Relaxed structures from a DFT study of SiCl2N(CH3)2 adsorbed on Ru/Si-terminated CsCl-type RuSi(110)

They can include metastable forms and reference structures, such as a clean host or a free molecule. Learned potentials proposed many of the starting structures, and made any amorphous part.

A slab (C2Cl2H6NRu32Si33), relaxed in rev-vdW-DF2 with the first 32 atoms held:
76
Lattice="10.1525 0 0 -3.3842 9.5719 0 0 0 22.5" pbc="T T F"
Ru 0.846 1.196 6
Si 3.384 1.196 6
Ru 5.922 1.196 6
Si 8.46 1.196 6
Si 0 3.59 6
Ru 2.538 3.59 6
Si 5.076 3.59 6
Ru 7.614 3.59 6
Ru -0.846 5.982 6
Si 1.692 5.982 6
Ru 4.23 5.982 6
Si 6.768 5.982 6
Si -1.692 8.375 6
Ru 0.846 8.375 6
Si 3.384 8.375 6
Ru 5.922 8.375 6
Si 0 0 8.072
Ru 2.538 0 8.072
Si 5.076 0 8.072
Ru 7.614 0 8.072
Ru -0.846 2.393 8.072
Si 1.692 2.393 8.072
Ru 4.23 2.393 8.072
Si 6.768 2.393 8.072
Si -1.692 4.786 8.072
Ru 0.846 4.786 8.072
Si 3.384 4.786 8.072
Ru 5.922 4.786 8.072
Ru -2.538 7.179 8.072
Si 0 7.179 8.072
Ru 2.538 7.179 8.072
Si 5.076 7.179 8.072
Ru 0.848 1.194 10.087
Ru 5.923 1.189 10.087
Ru 2.517 3.604 10.112
Ru 7.612 3.59 10.087
Ru -0.825 5.967 10.112
Ru 4.194 6.007 10.124
Ru 0.88 8.35 10.123
Ru 5.915 8.373 10.086
Si 3.382 1.199 10.179
Si 8.463 1.2 10.169
Si -0.018 3.565 10.161
Si 5.084 3.586 10.182
Si 1.704 5.999 10.228
Si 6.771 5.981 10.179
Si -1.699 8.382 10.182
Si 3.392 8.386 10.213
Ru 2.543 0.014 12.124
Ru 7.639 0.035 12.128
Ru -0.841 2.4 12.116
Ru 4.241 2.374 12.12
Ru 5.934 4.796 12.124
Ru 7.593 7.183 12.12
Si 5.095 0.007 12.229
Si 3.414 4.732 12.206
Ru 0.864 4.812 12.224
Si -0.063 7.185 12.205
Si 5.075 7.198 12.232
Si 0.024 0.009 12.282
Si 1.701 2.409 12.293
Si 6.77 2.419 12.282
Si -1.679 4.8 12.294
Ru 2.534 7.175 12.283
Si 1.275 5.359 14.483
N 2.324 6.904 14.58
H 4.198 5.892 14.836
H 0.671 8.254 14.813
H 4.225 7.654 15.127
H 2.288 8.954 15.106
C 1.661 8.06 15.244
C 3.638 6.733 15.26
Cl 2.304 3.941 15.654
Cl -0.397 5.759 15.699
H 3.489 6.552 16.338
H 1.543 7.865 16.323

A slab (C2Cl2H6NRu32Si33), relaxed in rev-vdW-DF2 with the first 32 atoms held:
76
Lattice="10.1525 0 0 -3.3842 9.5719 0 0 0 22.5" pbc="T T F"
Ru 0.846 1.196 6
Si 3.384 1.196 6
Ru 5.922 1.196 6
Si 8.46 1.196 6
Si 0 3.59 6
Ru 2.538 3.59 6
Si 5.076 3.59 6
Ru 7.614 3.59 6
Ru -0.846 5.982 6
Si 1.692 5.982 6
Ru 4.23 5.982 6
Si 6.768 5.982 6
Si -1.692 8.375 6
Ru 0.846 8.375 6
Si 3.384 8.375 6
Ru 5.922 8.375 6
Si 0 0 8.072
Ru 2.538 0 8.072
Si 5.076 0 8.072
Ru 7.614 0 8.072
Ru -0.846 2.393 8.072
Si 1.692 2.393 8.072
Ru 4.23 2.393 8.072
Si 6.768 2.393 8.072
Si -1.692 4.786 8.072
Ru 0.846 4.786 8.072
Si 3.384 4.786 8.072
Ru 5.922 4.786 8.072
Ru -2.538 7.179 8.072
Si 0 7.179 8.072
Ru 2.538 7.179 8.072
Si 5.076 7.179 8.072
Ru 0.81 1.221 10.124
Ru 5.943 1.181 10.112
Ru 2.531 3.587 10.087
Ru 7.649 3.563 10.123
Ru -0.846 5.975 10.087
Ru 4.232 5.98 10.087
Ru 0.843 8.376 10.087
Ru 5.901 8.39 10.112
Si 3.387 1.195 10.179
Si 8.472 1.212 10.228
Si 0.007 3.6 10.213
Si 5.07 3.595 10.182
Si 1.694 5.985 10.169
Si 6.766 5.985 10.179
Si -1.684 8.371 10.182
Si 3.366 8.35 10.161
Ru 2.549 0.009 12.124
Ru 4.208 2.397 12.12
Ru 0.871 4.82 12.128
Ru 5.927 4.8 12.124
Ru -2.527 7.16 12.12
Ru 2.542 7.185 12.116
Ru 7.632 0.024 12.222
Si 1.691 2.412 12.231
Si 6.706 2.4 12.204
Si -1.674 4.793 12.23
Si -3.356 9.517 12.206
Si 5.089 0.013 12.293
Ru 9.301 2.389 12.282
Si 3.408 4.795 12.282
Si 0.001 7.205 12.282
Si 5.085 7.195 12.293
Si 8.026 0.581 14.482
N 9.098 2.11 14.58
H 0.799 1.06 14.826
H 7.474 3.493 14.82
H 0.863 2.82 15.121
H -1.047 4.156 15.118
C 0.258 1.911 15.254
C 8.458 3.276 15.251
Cl 6.346 1.018 15.676
Cl 5.63 8.724 15.673
H 0.11 1.732 16.332
H 8.337 3.077 16.328

A slab (C2Cl2H6NRu32Si33), relaxed in rev-vdW-DF2 with the first 32 atoms held:
76
Lattice="10.1525 0 0 -3.3842 9.5719 0 0 0 22.5" pbc="T T F"
Ru 0.846 1.196 6
Si 3.384 1.196 6
Ru 5.922 1.196 6
Si 8.46 1.196 6
Si 0 3.59 6
Ru 2.538 3.59 6
Si 5.076 3.59 6
Ru 7.614 3.59 6
Ru -0.846 5.982 6
Si 1.692 5.982 6
Ru 4.23 5.982 6
Si 6.768 5.982 6
Si -1.692 8.375 6
Ru 0.846 8.375 6
Si 3.384 8.375 6
Ru 5.922 8.375 6
Si 0 0 8.072
Ru 2.538 0 8.072
Si 5.076 0 8.072
Ru 7.614 0 8.072
Ru -0.846 2.393 8.072
Si 1.692 2.393 8.072
Ru 4.23 2.393 8.072
Si 6.768 2.393 8.072
Si -1.692 4.786 8.072
Ru 0.846 4.786 8.072
Si 3.384 4.786 8.072
Ru 5.922 4.786 8.072
Ru -2.538 7.179 8.072
Si 0 7.179 8.072
Ru 2.538 7.179 8.072
Si 5.076 7.179 8.072
Ru 0.845 1.204 10.087
Ru 5.921 1.199 10.087
Ru 2.503 3.616 10.123
Ru 7.622 3.592 10.087
Ru -0.81 5.959 10.123
Ru 4.209 5.998 10.112
Ru 0.868 8.361 10.112
Ru 5.925 8.374 10.087
Si 3.387 1.194 10.179
Si 8.458 1.193 10.169
Si -0.008 3.579 10.213
Si 5.082 3.583 10.182
Si 1.681 5.966 10.228
Si 6.765 5.984 10.179
Si -1.7 8.379 10.182
Si 3.402 8.4 10.161
Ru 2.527 0.019 12.12
Ru 4.225 2.378 12.124
Ru 9.282 2.358 12.128
Ru 5.943 4.782 12.12
Ru 7.603 7.169 12.124
Ru 4.225 9.565 12.116
Si 1.674 2.387 12.231
Si 3.445 4.776 12.206
Si 8.46 4.766 12.23
Si -0.027 7.236 12.205
Ru 2.52 7.153 12.224
Si 6.744 2.383 12.282
Ru 0.849 4.79 12.283
Si 5.064 7.165 12.293
Si 6.767 9.546 12.281
Si 1.683 9.555 12.294
Si 2.14 6.585 14.483
N 1.038 5.076 14.581
H 2.625 3.655 14.834
H -0.79 6.176 14.815
H 0.975 3.034 15.126
H -0.903 4.418 15.108
C -0.273 5.31 15.246
C 1.644 3.898 15.259
Cl 3.821 6.095 15.656
Cl 1.198 8.026 15.697
H 1.765 4.098 16.336
H -0.128 5.487 16.324

A slab (C2Cl2H6NRu32Si33), relaxed in rev-vdW-DF2 with the first 32 atoms held:
76
Lattice="10.1525 0 0 -3.3842 9.5719 0 0 0 22.5" pbc="T T F"
Ru 0.846 1.196 6
Si 3.384 1.196 6
Ru 5.922 1.196 6
Si 8.46 1.196 6
Si 0 3.59 6
Ru 2.538 3.59 6
Si 5.076 3.59 6
Ru 7.614 3.59 6
Ru -0.846 5.982 6
Si 1.692 5.982 6
Ru 4.23 5.982 6
Si 6.768 5.982 6
Si -1.692 8.375 6
Ru 0.846 8.375 6
Si 3.384 8.375 6
Ru 5.922 8.375 6
Si 0 0 8.072
Ru 2.538 0 8.072
Si 5.076 0 8.072
Ru 7.614 0 8.072
Ru -0.846 2.393 8.072
Si 1.692 2.393 8.072
Ru 4.23 2.393 8.072
Si 6.768 2.393 8.072
Si -1.692 4.786 8.072
Ru 0.846 4.786 8.072
Si 3.384 4.786 8.072
Ru 5.922 4.786 8.072
Ru -2.538 7.179 8.072
Si 0 7.179 8.072
Ru 2.538 7.179 8.072
Si 5.076 7.179 8.072
Ru 0.841 1.193 10.096
Ru 5.932 1.157 10.071
Ru 2.544 3.587 10.09
Ru 7.623 3.614 10.051
Ru -0.835 5.988 10.088
Ru 4.234 5.978 10.1
Ru 0.837 8.372 10.099
Ru 5.883 8.401 10.119
Si 3.384 1.198 10.183
Si 8.445 1.24 10.19
Si 0.002 3.593 10.176
Si 5.108 3.572 10.201
Si 1.687 5.981 10.184
Si 6.765 5.98 10.181
Si -1.688 8.374 10.184
Si 3.37 8.352 10.175
Ru 2.531 0.003 12.136
Ru 4.262 2.39 12.128
Ru 9.278 2.413 12.124
Ru 0.85 4.774 12.125
Ru 5.934 4.768 12.147
Ru 2.533 7.178 12.127
Ru 7.617 7.168 12.115
Si 5.089 0.046 12.204
Ru 7.608 0.026 12.235
Si 3.385 4.789 12.248
Si 8.438 4.761 12.246
Si 6.77 9.553 12.238
Si 1.694 2.387 12.276
Si -0.008 7.164 12.271
Si 5.096 7.183 12.28
Si 6.746 2.389 12.79
Si 7.428 0.279 14.549
N 6.866 2.087 14.784
H 8.86 2.842 14.903
H 4.781 1.699 15.016
H 7.568 4.031 15.238
C 7.883 2.985 15.389
H 5.296 3.374 15.367
C 5.568 2.312 15.474
Cl 2.603 8.733 15.597
Cl 9.095 0.09 15.808
H 5.657 2.053 16.539
H 7.98 2.773 16.463

A slab (C2Cl2H6NRu32Si33), relaxed in rev-vdW-DF2 with the first 32 atoms held:
76
Lattice="10.1525 0 0 -3.3842 9.5719 0 0 0 22.5" pbc="T T F"
Ru 0.846 1.196 6
Si 3.384 1.196 6
Ru 5.922 1.196 6
Si 8.46 1.196 6
Si 0 3.59 6
Ru 2.538 3.59 6
Si 5.076 3.59 6
Ru 7.614 3.59 6
Ru -0.846 5.982 6
Si 1.692 5.982 6
Ru 4.23 5.982 6
Si 6.768 5.982 6
Si -1.692 8.375 6
Ru 0.846 8.375 6
Si 3.384 8.375 6
Ru 5.922 8.375 6
Si 0 0 8.072
Ru 2.538 0 8.072
Si 5.076 0 8.072
Ru 7.614 0 8.072
Ru -0.846 2.393 8.072
Si 1.692 2.393 8.072
Ru 4.23 2.393 8.072
Si 6.768 2.393 8.072
Si -1.692 4.786 8.072
Ru 0.846 4.786 8.072
Si 3.384 4.786 8.072
Ru 5.922 4.786 8.072
Ru -2.538 7.179 8.072
Si 0 7.179 8.072
Ru 2.538 7.179 8.072
Si 5.076 7.179 8.072
Ru 0.844 1.188 10.091
Ru 5.919 1.193 10.082
Ru 2.495 3.595 10.084
Ru 7.609 3.585 10.089
Ru -0.819 5.956 10.12
Ru 4.23 6.011 10.075
Ru 0.872 8.346 10.124
Ru 5.919 8.387 10.087
Si 3.38 1.198 10.168
Si 8.464 1.197 10.171
Si -0.015 3.573 10.164
Si 5.055 3.614 10.191
Si 1.741 5.98 10.237
Si 6.764 5.978 10.176
Si -1.705 8.382 10.183
Si 3.393 8.376 10.197
Ru 2.551 0.002 12.122
Ru 7.617 0.035 12.122
Ru -0.83 2.399 12.119
Ru 4.225 2.404 12.106
Ru 5.929 4.785 12.136
Ru 7.575 7.178 12.118
Si 5.085 0.032 12.215
Si 1.72 2.435 12.217
Si 6.775 2.409 12.249
Ru 2.606 7.139 12.221
Si -0.083 7.176 12.19
Si 5.067 7.153 12.244
Si -1.685 4.799 12.296
Ru 0.873 4.835 12.263
Si -3.375 9.567 12.271
Si 3.439 4.69 12.739
Si 1.426 5.319 14.477
N 3.145 4.644 14.764
Cl 1.92 7.408 14.802
H 2.256 2.701 14.899
H 4.033 2.736 15.056
H 4.318 6.397 15.079
C 3.101 3.264 15.316
H 5.137 4.85 15.419
C 4.184 5.398 15.505
Cl 0.372 4.863 16.226
H 2.986 3.314 16.41
H 3.902 5.486 16.566
